Relaxed crystal structures

FeTi16Sn3O40 (P1), relaxed in r2SCAN:
{"group": "P1", "cell": {"a": 7.195, "b": 12.88, "c": 7.216, "alpha": 100.16, "beta": 80.2, "gamma": 100.01}, "sites": [["Ti", "1a", 0, 0, 0], ["Ti", "1a", 0.0199, 0.0019, 0.491], ["Ti", "1a", 0.8903, 0.3983, 0.8879], ["Ti", "1a", 0.5929, 0.6003, 0.5769], ["Ti", "1a", 0.0923, 0.6036, 0.5945], ["Ti", "1a", 0.3901, 0.4057, 0.8696], ["Ti", "1a", 0.1993, 0.2026, 0.6842], ["Ti", "1a", 0.3009, 0.8018, 0.7851], ["Ti", "1a", 0.5241, 0.0125, 0.4793], ["Ti", "1a", 0.5054, 0.0056, -0.0316], ["Ti", "1a", 0.4137, 0.4083, 0.3744], ["Ti", "1a", 0.0837, 0.5956, 0.0933], ["Ti", "1a", 0.5893, 0.6016, 0.0818], ["Ti", "1a", 0.9076, 0.3992, 0.3888], ["Ti", "1a", 0.703, 0.2026, 0.1818], ["Ti", "1a", 0.8003, 0.8006, 0.2844], ["Fe", "1a", 0.7029, 0.2053, 0.684], ["Sn", "1a", 0.8007, 0.8028, 0.7839], ["Sn", "1a", 0.2057, 0.2047, 0.1822], ["Sn", "1a", 0.3053, 0.8033, 0.2824], ["O", "1a", 0.1562, 0.4636, 0.9394], ["O", "1a", 0.3464, 0.5417, 0.5198], ["O", "1a", 0.3563, 0.6564, 0.1362], ["O", "1a", 0.1491, 0.3497, 0.3247], ["O", "1a", 0.9504, 0.261, 0.741], ["O", "1a", 0.5373, 0.7376, 0.7159], ["O", "1a", 0.7627, 0.0733, 0.5537], ["O", "1a", 0.7499, 0.9489, 0.9282], ["O", "1a", 0.0669, 0.8675, 0.849], ["O", "1a", 0.4577, 0.1479, 0.6263], ["O", "1a", 0.0708, 0.0667, 0.7387], ["O", "1a", 0.4483, 0.9424, 0.726], ["O", "1a", 0.1586, 0.6646, 0.8371], ["O", "1a", 0.3378, 0.3431, 0.6254], ["O", "1a", 0.9622, 0.4631, 0.6373], ["O", "1a", 0.5417, 0.5402, 0.824], ["O", "1a", 0.2627, 0.267, 0.9325], ["O", "1a", 0.2357, 0.7409, 0.5315], ["O", "1a", 0.3715, 0.8637, 0.0319], ["O", "1a", 0.1444, 0.1427, 0.4325], ["O", "1a", 0.6581, 0.4654, 0.4412], ["O", "1a", 0.8432, 0.5388, 0.0188], ["O", "1a", 0.8556, 0.6577, 0.6382], ["O", "1a", 0.646, 0.3365, 0.8125], ["O", "1a", 0.4692, 0.2692, 0.249], ["O", "1a", 0.0381, 0.7392, 0.2164], ["O", "1a", 0.2599, 0.0591, 0.0402], ["O", "1a", 0.2513, 0.9493, 0.4299], ["O", "1a", 0.5703, 0.8698, 0.3501], ["O", "1a", 0.9402, 0.1395, 0.1184], ["O", "1a", 0.5639, 0.0668, 0.2457], ["O", "1a", 0.9449, 0.9433, 0.2313], ["O", "1a", 0.6594, 0.6644, 0.3379], ["O", "1a", 0.8452, 0.3424, 0.121], ["O", "1a", 0.4654, 0.4622, 0.1337], ["O", "1a", 0.0396, 0.5433, 0.3248], ["O", "1a", 0.7716, 0.267, 0.431], ["O", "1a", 0.7349, 0.7407, 0.0335], ["O", "1a", 0.8691, 0.8665, 0.5355], ["O", "1a", 0.6356, 0.1428, 0.9353]]}

FeTi16Sn3O40 (P1), relaxed in HSEsol:
{"group": "P1", "cell": {"a": 7.121, "b": 12.75, "c": 7.133, "alpha": 100.05, "beta": 80.17, "gamma": 99.96}, "sites": [["Ti", "1a", 0, 0, 0], ["Ti", "1a", 0.0169, 0.0006, 0.4942], ["Ti", "1a", 0.8908, 0.3977, 0.89], ["Ti", "1a", 0.5932, 0.5989, 0.5833], ["Ti", "1a", 0.0921, 0.6015, 0.5991], ["Ti", "1a", 0.3907, 0.4051, 0.8785], ["Ti", "1a", 0.1989, 0.2014, 0.6906], ["Ti", "1a", 0.3004, 0.8009, 0.7908], ["Ti", "1a", 0.5202, 0.0105, 0.4879], ["Ti", "1a", 0.5045, 0.0047, -0.0222], ["Ti", "1a", 0.4091, 0.406, 0.3848], ["Ti", "1a", 0.084, 0.595, 0.0967], ["Ti", "1a", 0.5891, 0.5999, 0.0912], ["Ti", "1a", 0.9047, 0.3983, 0.3906], ["Ti", "1a", 0.7011, 0.2016, 0.1886], ["Ti", "1a", 0.8003, 0.801, 0.2888], ["Fe", "1a", 0.7018, 0.2039, 0.69], ["Sn", "1a", 0.7992, 0.8011, 0.7896], ["Sn", "1a", 0.2038, 0.2034, 0.1885], ["Sn", "1a", 0.3038, 0.8016, 0.2886], ["O", "1a", 0.1544, 0.4621, 0.9451], ["O", "1a", 0.3446, 0.5402, 0.526], ["O", "1a", 0.3545, 0.6546, 0.1423], ["O", "1a", 0.1474, 0.3486, 0.331], ["O", "1a", 0.9486, 0.2595, 0.7473], ["O", "1a", 0.5353, 0.736, 0.7216], ["O", "1a", 0.7608, 0.0719, 0.5597], ["O", "1a", 0.7483, 0.9474, 0.9341], ["O", "1a", 0.0655, 0.866, 0.855], ["O", "1a", 0.456, 0.1464, 0.6323], ["O", "1a", 0.0688, 0.0651, 0.7455], ["O", "1a", 0.4466, 0.941, 0.7321], ["O", "1a", 0.1566, 0.6629, 0.8437], ["O", "1a", 0.3361, 0.3415, 0.6313], ["O", "1a", 0.9602, 0.4614, 0.6435], ["O", "1a", 0.5403, 0.5386, 0.83], ["O", "1a", 0.2612, 0.2656, 0.9382], ["O", "1a", 0.2336, 0.7392, 0.5382], ["O", "1a", 0.3703, 0.8623, 0.0378], ["O", "1a", 0.1425, 0.1412, 0.4393], ["O", "1a", 0.656, 0.4639, 0.447], ["O", "1a", 0.8417, 0.5373, 0.0248], ["O", "1a", 0.8539, 0.6558, 0.6437], ["O", "1a", 0.6447, 0.335, 0.8184], ["O", "1a", 0.4675, 0.2678, 0.2554], ["O", "1a", 0.0362, 0.7377, 0.2222], ["O", "1a", 0.2582, 0.0576, 0.0464], ["O", "1a", 0.2495, 0.948, 0.4362], ["O", "1a", 0.5687, 0.8685, 0.3564], ["O", "1a", 0.9383, 0.1379, 0.1245], ["O", "1a", 0.5615, 0.0649, 0.251], ["O", "1a", 0.9435, 0.9419, 0.237], ["O", "1a", 0.6577, 0.6628, 0.3437], ["O", "1a", 0.8439, 0.341, 0.1275], ["O", "1a", 0.4632, 0.4602, 0.1389], ["O", "1a", 0.0382, 0.5419, 0.3312], ["O", "1a", 0.7702, 0.2657, 0.4368], ["O", "1a", 0.7329, 0.7391, 0.0397], ["O", "1a", 0.8677, 0.8652, 0.541], ["O", "1a", 0.6338, 0.1413, 0.9415]]}

Ti16Sn3MoO40 (P1), relaxed in r2SCAN:
{"group": "P1", "cell": {"a": 7.208, "b": 12.921, "c": 7.211, "alpha": 99.78, "beta": 80.13, "gamma": 99.92}, "sites": [["Ti", "1a", 0, 0, 0], ["Ti", "1a", 0.0163, 0.0009, 0.4889], ["Ti", "1a", 0.8958, 0.4044, 0.8782], ["Ti", "1a", 0.5893, 0.6, 0.5839], ["Ti", "1a", 0.0875, 0.6013, 0.5848], ["Ti", "1a", 0.398, 0.404, 0.8689], ["Ti", "1a", 0.2008, 0.2003, 0.6841], ["Ti", "1a", 0.3, 0.8012, 0.7797], ["Ti", "1a", 0.5237, 0.0073, 0.4776], ["Ti", "1a", 0.5009, 0.0017, -0.028], ["Ti", "1a", 0.4181, 0.4089, 0.3769], ["Ti", "1a", 0.0929, 0.5983, 0.0737], ["Ti", "1a", 0.589, 0.6021, 0.0861], ["Ti", "1a", 0.9147, 0.4026, 0.3693], ["Ti", "1a", 0.7029, 0.201, 0.1808], ["Ti", "1a", 0.8031, 0.7976, 0.2839], ["Mo", "1a", 0.7052, 0.206, 0.6809], ["Sn", "1a", 0.8015, 0.8033, 0.7843], ["Sn", "1a", 0.2074, 0.2053, 0.1832], ["Sn", "1a", 0.3039, 0.8034, 0.2826], ["O", "1a", 0.1597, 0.4668, 0.9436], ["O", "1a", 0.3476, 0.5421, 0.5226], ["O", "1a", 0.3566, 0.6582, 0.1394], ["O", "1a", 0.1496, 0.3494, 0.3276], ["O", "1a", 0.9627, 0.267, 0.748], ["O", "1a", 0.5381, 0.7392, 0.7162], ["O", "1a", 0.7646, 0.0604, 0.5388], ["O", "1a", 0.7502, 0.9498, 0.9268], ["O", "1a", 0.0682, 0.8681, 0.8478], ["O", "1a", 0.4484, 0.1431, 0.6217], ["O", "1a", 0.0672, 0.0669, 0.7379], ["O", "1a", 0.4476, 0.9428, 0.7262], ["O", "1a", 0.1598, 0.6654, 0.8397], ["O", "1a", 0.3441, 0.3437, 0.6271], ["O", "1a", 0.9654, 0.4643, 0.6396], ["O", "1a", 0.5409, 0.5441, 0.828], ["O", "1a", 0.2685, 0.2674, 0.9334], ["O", "1a", 0.2362, 0.741, 0.5327], ["O", "1a", 0.3729, 0.8651, 0.0313], ["O", "1a", 0.1418, 0.1434, 0.4332], ["O", "1a", 0.6596, 0.4665, 0.4445], ["O", "1a", 0.8458, 0.5419, 0.0226], ["O", "1a", 0.8568, 0.6583, 0.6402], ["O", "1a", 0.647, 0.3509, 0.8274], ["O", "1a", 0.4716, 0.2698, 0.2496], ["O", "1a", 0.039, 0.7392, 0.2167], ["O", "1a", 0.2621, 0.0607, 0.0377], ["O", "1a", 0.2507, 0.9481, 0.4266], ["O", "1a", 0.5695, 0.8687, 0.3478], ["O", "1a", 0.9413, 0.1402, 0.119], ["O", "1a", 0.5638, 0.0681, 0.2403], ["O", "1a", 0.9484, 0.9418, 0.2267], ["O", "1a", 0.6601, 0.6651, 0.3397], ["O", "1a", 0.8481, 0.3429, 0.127], ["O", "1a", 0.4647, 0.4653, 0.1403], ["O", "1a", 0.0408, 0.5432, 0.3284], ["O", "1a", 0.77, 0.2661, 0.4391], ["O", "1a", 0.7356, 0.7414, 0.0338], ["O", "1a", 0.8718, 0.8642, 0.5334], ["O", "1a", 0.6404, 0.146, 0.9285]]}

MnTi16Sn3O40 (P1), relaxed in r2SCAN:
{"group": "P1", "cell": {"a": 7.189, "b": 12.874, "c": 7.181, "alpha": 99.81, "beta": 80.05, "gamma": 99.9}, "sites": [["Ti", "1a", 0, 0, 0], ["Ti", "1a", 0.0154, 0.0012, 0.4944], ["Ti", "1a", 0.906, 0.3967, 0.8917], ["Ti", "1a", 0.591, 0.6001, 0.5811], ["Ti", "1a", 0.0871, 0.5995, 0.5878], ["Ti", "1a", 0.4112, 0.4009, 0.8766], ["Ti", "1a", 0.2023, 0.2006, 0.6897], ["Ti", "1a", 0.295, 0.7961, 0.7901], ["Ti", "1a", 0.5227, 0.0112, 0.484], ["Ti", "1a", 0.501, 0.0014, -0.0321], ["Ti", "1a", 0.4128, 0.4054, 0.3884], ["Ti", "1a", 0.0839, 0.5946, 0.0881], ["Ti", "1a", 0.5862, 0.6, 0.0894], ["Ti", "1a", 0.9059, 0.3958, 0.3944], ["Ti", "1a", 0.7001, 0.1994, 0.1816], ["Ti", "1a", 0.8014, 0.8004, 0.2876], ["Mn", "1a", 0.703, 0.2043, 0.6884], ["Sn", "1a", 0.7994, 0.8017, 0.7892], ["Sn", "1a", 0.2047, 0.2036, 0.1884], ["Sn", "1a", 0.3035, 0.8029, 0.2882], ["O", "1a", 0.1552, 0.4623, 0.9477], ["O", "1a", 0.3454, 0.5403, 0.5265], ["O", "1a", 0.3555, 0.6563, 0.1445], ["O", "1a", 0.147, 0.3476, 0.3344], ["O", "1a", 0.9529, 0.2611, 0.7495], ["O", "1a", 0.5356, 0.7366, 0.7226], ["O", "1a", 0.7611, 0.0698, 0.5547], ["O", "1a", 0.7484, 0.9485, 0.9318], ["O", "1a", 0.0659, 0.8662, 0.8543], ["O", "1a", 0.4541, 0.1455, 0.63], ["O", "1a", 0.0679, 0.0652, 0.7448], ["O", "1a", 0.4471, 0.9415, 0.7278], ["O", "1a", 0.1572, 0.663, 0.8457], ["O", "1a", 0.3407, 0.3419, 0.6316], ["O", "1a", 0.9615, 0.4617, 0.6466], ["O", "1a", 0.5409, 0.5398, 0.8315], ["O", "1a", 0.2631, 0.2659, 0.9391], ["O", "1a", 0.234, 0.7393, 0.5377], ["O", "1a", 0.3713, 0.8641, 0.0358], ["O", "1a", 0.1427, 0.1418, 0.4385], ["O", "1a", 0.6574, 0.4639, 0.4492], ["O", "1a", 0.8428, 0.5373, 0.028], ["O", "1a", 0.8547, 0.6565, 0.6445], ["O", "1a", 0.6464, 0.3382, 0.8231], ["O", "1a", 0.4695, 0.268, 0.2534], ["O", "1a", 0.0371, 0.738, 0.2228], ["O", "1a", 0.2601, 0.0589, 0.0429], ["O", "1a", 0.2491, 0.9487, 0.4335], ["O", "1a", 0.5691, 0.8692, 0.353], ["O", "1a", 0.9387, 0.1384, 0.1251], ["O", "1a", 0.5627, 0.067, 0.2437], ["O", "1a", 0.9448, 0.9418, 0.2345], ["O", "1a", 0.6584, 0.6637, 0.3453], ["O", "1a", 0.8455, 0.34, 0.1358], ["O", "1a", 0.4634, 0.461, 0.1412], ["O", "1a", 0.0384, 0.5406, 0.3343], ["O", "1a", 0.7656, 0.2622, 0.4519], ["O", "1a", 0.7342, 0.7394, 0.0387], ["O", "1a", 0.8679, 0.865, 0.5404], ["O", "1a", 0.6403, 0.1457, 0.9274]]}

Ti16Sn3RuO40 (P1), relaxed in r2SCAN:
{"group": "P1", "cell": {"a": 7.215, "b": 12.896, "c": 7.194, "alpha": 99.83, "beta": 80.07, "gamma": 99.95}, "sites": [["Ti", "1a", 0, 0, 0], ["Ti", "1a", 0.0163, 0.0014, 0.493], ["Ti", "1a", 0.8922, 0.3991, 0.879], ["Ti", "1a", 0.5876, 0.5998, 0.584], ["Ti", "1a", 0.0886, 0.604, 0.5955], ["Ti", "1a", 0.3926, 0.4057, 0.8758], ["Ti", "1a", 0.2007, 0.2019, 0.6863], ["Ti", "1a", 0.3036, 0.8062, 0.7809], ["Ti", "1a", 0.5178, 0.0088, 0.4946], ["Ti", "1a", 0.5046, 0.0047, -0.0094], ["Ti", "1a", 0.4152, 0.4072, 0.3818], ["Ti", "1a", 0.0845, 0.5983, 0.0776], ["Ti", "1a", 0.5863, 0.6019, 0.09], ["Ti", "1a", 0.9169, 0.4064, 0.3791], ["Ti", "1a", 0.7053, 0.2053, 0.1895], ["Ti", "1a", 0.7982, 0.8007, 0.2865], ["Ru", "1a", 0.7025, 0.2042, 0.6861], ["Sn", "1a", 0.7993, 0.8023, 0.7862], ["Sn", "1a", 0.2045, 0.2043, 0.1852], ["Sn", "1a", 0.3021, 0.8025, 0.2841], ["O", "1a", 0.1562, 0.4648, 0.9452], ["O", "1a", 0.3452, 0.5409, 0.5246], ["O", "1a", 0.3548, 0.6569, 0.141], ["O", "1a", 0.1469, 0.3484, 0.3304], ["O", "1a", 0.9636, 0.2666, 0.751], ["O", "1a", 0.5353, 0.7381, 0.719], ["O", "1a", 0.7635, 0.0616, 0.5429], ["O", "1a", 0.7479, 0.9487, 0.9288], ["O", "1a", 0.0662, 0.867, 0.8496], ["O", "1a", 0.4418, 0.141, 0.6216], ["O", "1a", 0.0647, 0.0657, 0.7409], ["O", "1a", 0.4462, 0.9413, 0.7266], ["O", "1a", 0.1566, 0.6639, 0.8416], ["O", "1a", 0.3418, 0.3426, 0.6287], ["O", "1a", 0.961, 0.4631, 0.6419], ["O", "1a", 0.5394, 0.5421, 0.8292], ["O", "1a", 0.266, 0.2664, 0.9358], ["O", "1a", 0.2344, 0.7402, 0.5351], ["O", "1a", 0.3712, 0.8651, 0.0331], ["O", "1a", 0.1392, 0.1423, 0.435], ["O", "1a", 0.657, 0.465, 0.4462], ["O", "1a", 0.8424, 0.5398, 0.0252], ["O", "1a", 0.8548, 0.6573, 0.6417], ["O", "1a", 0.6437, 0.3465, 0.8276], ["O", "1a", 0.4689, 0.2683, 0.2511], ["O", "1a", 0.0368, 0.738, 0.2189], ["O", "1a", 0.2598, 0.0594, 0.0396], ["O", "1a", 0.2494, 0.9475, 0.4286], ["O", "1a", 0.5674, 0.8681, 0.3494], ["O", "1a", 0.9381, 0.1392, 0.1217], ["O", "1a", 0.5617, 0.0666, 0.2384], ["O", "1a", 0.9454, 0.9409, 0.2287], ["O", "1a", 0.6575, 0.6642, 0.3423], ["O", "1a", 0.844, 0.3411, 0.1321], ["O", "1a", 0.4619, 0.463, 0.1407], ["O", "1a", 0.0386, 0.5416, 0.3307], ["O", "1a", 0.7654, 0.2624, 0.4448], ["O", "1a", 0.7339, 0.7402, 0.0355], ["O", "1a", 0.869, 0.8641, 0.5361], ["O", "1a", 0.6391, 0.1454, 0.9261]]}

Ti16Sn3VO40 (P1), relaxed in r2SCAN:
{"group": "P1", "cell": {"a": 7.188, "b": 12.895, "c": 7.208, "alpha": 99.93, "beta": 80.06, "gamma": 99.79}, "sites": [["Ti", "1a", 0, 0, 0], ["Ti", "1a", 0.0145, 0.0027, 0.4927], ["Ti", "1a", 0.9067, 0.4002, 0.8706], ["Ti", "1a", 0.5912, 0.6008, 0.5778], ["Ti", "1a", 0.0933, 0.6054, 0.594], ["Ti", "1a", 0.41, 0.4046, 0.8859], ["Ti", "1a", 0.2024, 0.2014, 0.6863], ["Ti", "1a", 0.3076, 0.8086, 0.7776], ["Ti", "1a", 0.5224, 0.0139, 0.4774], ["Ti", "1a", 0.5045, 0.0045, -0.0235], ["Ti", "1a", 0.4116, 0.4029, 0.397], ["Ti", "1a", 0.0882, 0.5989, 0.0711], ["Ti", "1a", 0.5887, 0.6018, 0.085], ["Ti", "1a", 0.9197, 0.4103, 0.37], ["Ti", "1a", 0.7039, 0.2033, 0.1579], ["Ti", "1a", 0.7995, 0.801, 0.2846], ["V", "1a", 0.7099, 0.2113, 0.6573], ["Sn", "1a", 0.8011, 0.8026, 0.7841], ["Sn", "1a", 0.2051, 0.2047, 0.1843], ["Sn", "1a", 0.3031, 0.8037, 0.2819], ["O", "1a", 0.1574, 0.4642, 0.9414], ["O", "1a", 0.347, 0.5413, 0.5217], ["O", "1a", 0.3565, 0.6576, 0.1388], ["O", "1a", 0.1481, 0.3489, 0.3286], ["O", "1a", 0.9598, 0.2646, 0.7458], ["O", "1a", 0.537, 0.738, 0.7167], ["O", "1a", 0.7624, 0.0666, 0.5444], ["O", "1a", 0.7494, 0.9491, 0.9265], ["O", "1a", 0.0674, 0.8675, 0.8483], ["O", "1a", 0.4503, 0.1444, 0.6221], ["O", "1a", 0.0673, 0.0664, 0.7396], ["O", "1a", 0.4472, 0.9418, 0.7249], ["O", "1a", 0.1584, 0.6639, 0.8386], ["O", "1a", 0.3438, 0.3428, 0.626], ["O", "1a", 0.9639, 0.4637, 0.6379], ["O", "1a", 0.5416, 0.5417, 0.8265], ["O", "1a", 0.2662, 0.2666, 0.9348], ["O", "1a", 0.2361, 0.7409, 0.5326], ["O", "1a", 0.3724, 0.8654, 0.0306], ["O", "1a", 0.1419, 0.1429, 0.4339], ["O", "1a", 0.6596, 0.4647, 0.4438], ["O", "1a", 0.8448, 0.5401, 0.0219], ["O", "1a", 0.8569, 0.6577, 0.6388], ["O", "1a", 0.6482, 0.3427, 0.8212], ["O", "1a", 0.4714, 0.2689, 0.2482], ["O", "1a", 0.0378, 0.7387, 0.2165], ["O", "1a", 0.2605, 0.0599, 0.0382], ["O", "1a", 0.2493, 0.9488, 0.4278], ["O", "1a", 0.5688, 0.8692, 0.3479], ["O", "1a", 0.939, 0.1399, 0.1209], ["O", "1a", 0.5631, 0.0674, 0.2367], ["O", "1a", 0.9457, 0.9419, 0.2278], ["O", "1a", 0.6592, 0.6645, 0.3404], ["O", "1a", 0.8468, 0.3416, 0.1292], ["O", "1a", 0.4641, 0.4628, 0.1356], ["O", "1a", 0.0414, 0.5427, 0.3273], ["O", "1a", 0.767, 0.2636, 0.4481], ["O", "1a", 0.7352, 0.7408, 0.0335], ["O", "1a", 0.8694, 0.8652, 0.5348], ["O", "1a", 0.6395, 0.1446, 0.9247]]}

CuTi16Sn3O40 (P1), relaxed in r2SCAN:
{"group": "P1", "cell": {"a": 7.196, "b": 12.89, "c": 7.194, "alpha": 99.78, "beta": 80.08, "gamma": 99.82}, "sites": [["Ti", "1a", 0, 0, 0], ["Ti", "1a", 0.0101, 0.0036, 0.4978], ["Ti", "1a", 0.9081, 0.3957, 0.8902], ["Ti", "1a", 0.5914, 0.6006, 0.5806], ["Ti", "1a", 0.0892, 0.6008, 0.5843], ["Ti", "1a", 0.4164, 0.4008, 0.8765], ["Ti", "1a", 0.2037, 0.2025, 0.6883], ["Ti", "1a", 0.2961, 0.7979, 0.7916], ["Ti", "1a", 0.5182, 0.0128, 0.4861], ["Ti", "1a", 0.504, 0.0046, -0.0327], ["Ti", "1a", 0.4121, 0.4061, 0.3871], ["Ti", "1a", 0.0834, 0.5952, 0.0849], ["Ti", "1a", 0.5874, 0.6017, 0.0883], ["Ti", "1a", 0.9038, 0.396, 0.3961], ["Ti", "1a", 0.7006, 0.2005, 0.1839], ["Ti", "1a", 0.7994, 0.8019, 0.2883], ["Cu", "1a", 0.7037, 0.204, 0.6877], ["Sn", "1a", 0.7992, 0.8019, 0.7883], ["Sn", "1a", 0.2042, 0.2042, 0.1874], ["Sn", "1a", 0.3015, 0.804, 0.2877], ["O", "1a", 0.1561, 0.4641, 0.9477], ["O", "1a", 0.3451, 0.5407, 0.5264], ["O", "1a", 0.3563, 0.6575, 0.1446], ["O", "1a", 0.1478, 0.3486, 0.3332], ["O", "1a", 0.9635, 0.2651, 0.7517], ["O", "1a", 0.5356, 0.7374, 0.7211], ["O", "1a", 0.7614, 0.0626, 0.5468], ["O", "1a", 0.7475, 0.9484, 0.9301], ["O", "1a", 0.0653, 0.8666, 0.8525], ["O", "1a", 0.4434, 0.142, 0.6257], ["O", "1a", 0.0647, 0.0655, 0.7444], ["O", "1a", 0.4453, 0.9415, 0.7278], ["O", "1a", 0.1578, 0.664, 0.8453], ["O", "1a", 0.3439, 0.3425, 0.63], ["O", "1a", 0.9628, 0.4628, 0.6445], ["O", "1a", 0.5402, 0.542, 0.8315], ["O", "1a", 0.2669, 0.2665, 0.9385], ["O", "1a", 0.2336, 0.7397, 0.5371], ["O", "1a", 0.3703, 0.8643, 0.0346], ["O", "1a", 0.1393, 0.1426, 0.4375], ["O", "1a", 0.6579, 0.4648, 0.4488], ["O", "1a", 0.8425, 0.5398, 0.0282], ["O", "1a", 0.8545, 0.6568, 0.6441], ["O", "1a", 0.6478, 0.3454, 0.8279], ["O", "1a", 0.4686, 0.2685, 0.2534], ["O", "1a", 0.0359, 0.7388, 0.2217], ["O", "1a", 0.2587, 0.059, 0.0424], ["O", "1a", 0.2468, 0.9489, 0.4319], ["O", "1a", 0.5679, 0.8682, 0.352], ["O", "1a", 0.9388, 0.139, 0.1231], ["O", "1a", 0.5618, 0.0666, 0.2429], ["O", "1a", 0.9437, 0.9413, 0.2309], ["O", "1a", 0.658, 0.664, 0.3455], ["O", "1a", 0.8459, 0.3414, 0.1336], ["O", "1a", 0.4633, 0.4624, 0.1426], ["O", "1a", 0.0395, 0.5425, 0.3332], ["O", "1a", 0.7676, 0.2637, 0.4436], ["O", "1a", 0.7339, 0.74, 0.0377], ["O", "1a", 0.8684, 0.8643, 0.5387], ["O", "1a", 0.6374, 0.1445, 0.9325]]}

CuTi16Sn3O40 (P1), relaxed in HSEsol:
{"group": "P1", "cell": {"a": 7.145, "b": 12.776, "c": 7.107, "alpha": 99.62, "beta": 80.12, "gamma": 99.99}, "sites": [["Ti", "1a", 0, 0, 0], ["Ti", "1a", 0.0218, 0.0005, 0.4939], ["Ti", "1a", 0.89, 0.4017, 0.8979], ["Ti", "1a", 0.5893, 0.5988, 0.5866], ["Ti", "1a", 0.0875, 0.6007, 0.5873], ["Ti", "1a", 0.4109, 0.4002, 0.8745], ["Ti", "1a", 0.1756, 0.2078, 0.6963], ["Ti", "1a", 0.2948, 0.797, 0.7916], ["Ti", "1a", 0.537, -0.0005, 0.4771], ["Ti", "1a", 0.5035, 0.0049, -0.0284], ["Ti", "1a", 0.4123, 0.4061, 0.3857], ["Ti", "1a", 0.0975, 0.591, 0.0843], ["Ti", "1a", 0.5915, 0.6005, 0.093], ["Ti", "1a", 0.9051, 0.3964, 0.3967], ["Ti", "1a", 0.7007, 0.2011, 0.187], ["Ti", "1a", 0.8127, 0.797, 0.2849], ["Cu", "1a", 0.7042, 0.2036, 0.6888], ["Sn", "1a", 0.7988, 0.8019, 0.7888], ["Sn", "1a", 0.2044, 0.2036, 0.1884], ["Sn", "1a", 0.3028, 0.8019, 0.2861], ["O", "1a", 0.155, 0.4625, 0.9475], ["O", "1a", 0.3454, 0.5401, 0.527], ["O", "1a", 0.3558, 0.6557, 0.1437], ["O", "1a", 0.1462, 0.3476, 0.3345], ["O", "1a", 0.9557, 0.2659, 0.754], ["O", "1a", 0.5356, 0.7377, 0.7196], ["O", "1a", 0.7638, 0.0641, 0.5493], ["O", "1a", 0.748, 0.9483, 0.9327], ["O", "1a", 0.066, 0.8665, 0.8529], ["O", "1a", 0.4486, 0.1437, 0.628], ["O", "1a", 0.0687, 0.0658, 0.7451], ["O", "1a", 0.4474, 0.9449, 0.7283], ["O", "1a", 0.159, 0.6637, 0.8451], ["O", "1a", 0.3409, 0.3406, 0.6312], ["O", "1a", 0.9607, 0.4626, 0.6459], ["O", "1a", 0.5401, 0.5411, 0.8322], ["O", "1a", 0.2661, 0.2651, 0.9374], ["O", "1a", 0.2337, 0.7391, 0.537], ["O", "1a", 0.3716, 0.8634, 0.034], ["O", "1a", 0.1432, 0.1422, 0.4401], ["O", "1a", 0.656, 0.4642, 0.4502], ["O", "1a", 0.8445, 0.5392, 0.0283], ["O", "1a", 0.8546, 0.6566, 0.6441], ["O", "1a", 0.6453, 0.3444, 0.8284], ["O", "1a", 0.4685, 0.2685, 0.2539], ["O", "1a", 0.0382, 0.737, 0.2207], ["O", "1a", 0.2587, 0.0582, 0.0453], ["O", "1a", 0.2515, 0.9471, 0.4317], ["O", "1a", 0.5703, 0.865, 0.3499], ["O", "1a", 0.9386, 0.1385, 0.1235], ["O", "1a", 0.5618, 0.0675, 0.2493], ["O", "1a", 0.9459, 0.9404, 0.2331], ["O", "1a", 0.6599, 0.6627, 0.3436], ["O", "1a", 0.8439, 0.3414, 0.1349], ["O", "1a", 0.463, 0.4619, 0.1421], ["O", "1a", 0.0397, 0.541, 0.3335], ["O", "1a", 0.7649, 0.263, 0.4447], ["O", "1a", 0.7345, 0.7388, 0.0382], ["O", "1a", 0.8702, 0.8639, 0.5381], ["O", "1a", 0.6345, 0.1438, 0.9332]]}
